Relaxed structures: P-3m1 La2O3(0001) on C2/m In2Ge2O7(110)

6 cells of La2O3(0001) on 3 of In2Ge2O7(110), with [11-20] along [1-1-2]; the film is strained by +4.7% and −3.0% in the plane and −0.8% along its normal. The learned potential PET-MAD placed the film on the substrate, for up to three pairs of terminations. DFT then relaxed up to 6 Å on each side of the interface, with the rest of the substrate held and the rest of the film rigid, and the same atoms of each slab alone.

The strained slab of P-3m1 La2O3(0001) alone (36 La and 54 O atoms), relaxed in r2SCAN+rVV10:
90
Lattice="-5.6525 5.485 0 -9.163 -5.485 0 0 0 30.24" pbc="T T F"
O -5.472 -2.263 6.903
O -12.293 -0.434 6.908
O -4.303 1.394 6.91
O -9.417 -3.169 7.274
O -8.246 0.487 7.271
O -7.077 4.145 7.283
La -11.755 -2.612 7.635
La -3.764 -0.785 7.636
La -10.583 1.045 7.633
La -7.595 -1.722 7.669
La -14.416 0.107 7.673
La -6.426 1.935 7.674
O -7.012 -3.761 9.06
O -5.842 -0.109 9.059
O -4.666 3.551 9.061
O -10.305 -0.897 9.258
O -2.315 0.934 9.261
O -9.142 2.755 9.254
La -9.682 -2.979 10.634
La -8.513 0.676 10.634
La -7.342 4.335 10.633
La -5.572 -2.096 10.659
La -12.393 -0.267 10.659
La -4.4 1.561 10.659
O -9.046 -5.192 11.197
O -7.876 -1.534 11.199
O -6.706 2.122 11.194
O -11.833 -2.453 11.371
O -3.84 -0.626 11.368
O -10.663 1.203 11.37
O -9.64 -2.964 13.085
O -5.643 -2.05 13.085
O -12.466 -0.222 13.085
O -8.47 0.692 13.085
O -4.473 1.606 13.085
O -7.3 4.349 13.085
La -9.037 -5.169 13.729
La -11.864 -2.426 13.729
La -7.867 -1.512 13.729
La -3.871 -0.598 13.729
La -10.693 1.23 13.729
La -6.697 2.144 13.729
O -7.354 -3.595 15.21
O -10.181 -0.853 15.21
O -6.184 0.061 15.21
O -2.188 0.975 15.21
O -9.01 2.804 15.21
O -5.014 3.718 15.21
La -9.663 -2.937 16.695
La -5.666 -2.023 16.695
La -12.489 -0.194 16.695
La -8.492 0.72 16.695
La -4.496 1.634 16.695
La -7.322 4.376 16.695
O -9.062 -5.141 17.338
O -11.888 -2.399 17.338
O -7.892 -1.485 17.338
O -3.895 -0.571 17.338
O -10.718 1.258 17.338
O -6.721 2.172 17.338
O -9.671 -2.913 19.101
O -5.675 -1.999 19.101
O -12.498 -0.17 19.101
O -8.501 0.744 19.101
O -4.505 1.658 19.101
O -7.331 4.4 19.101
La -9.075 -5.12 19.763
La -11.901 -2.377 19.763
La -7.905 -1.463 19.763
La -3.909 -0.549 19.763
La -10.731 1.279 19.763
La -6.735 2.194 19.763
O -7.406 -3.5 21.241
O -10.232 -0.757 21.241
O -6.235 0.157 21.241
O -2.239 1.071 21.241
O -9.062 2.899 21.241
O -5.065 3.813 21.241
La -9.847 -2.691 22.802
La -5.85 -1.777 22.802
La -1.854 -0.863 22.802
La -12.673 0.051 22.802
La -8.676 0.965 22.802
La -4.68 1.879 22.802
O -9.234 -4.907 23.392
O -12.06 -2.164 23.392
O -8.064 -1.25 23.392
O -4.067 -0.336 23.392
O -10.89 1.492 23.392
O -6.894 2.406 23.392
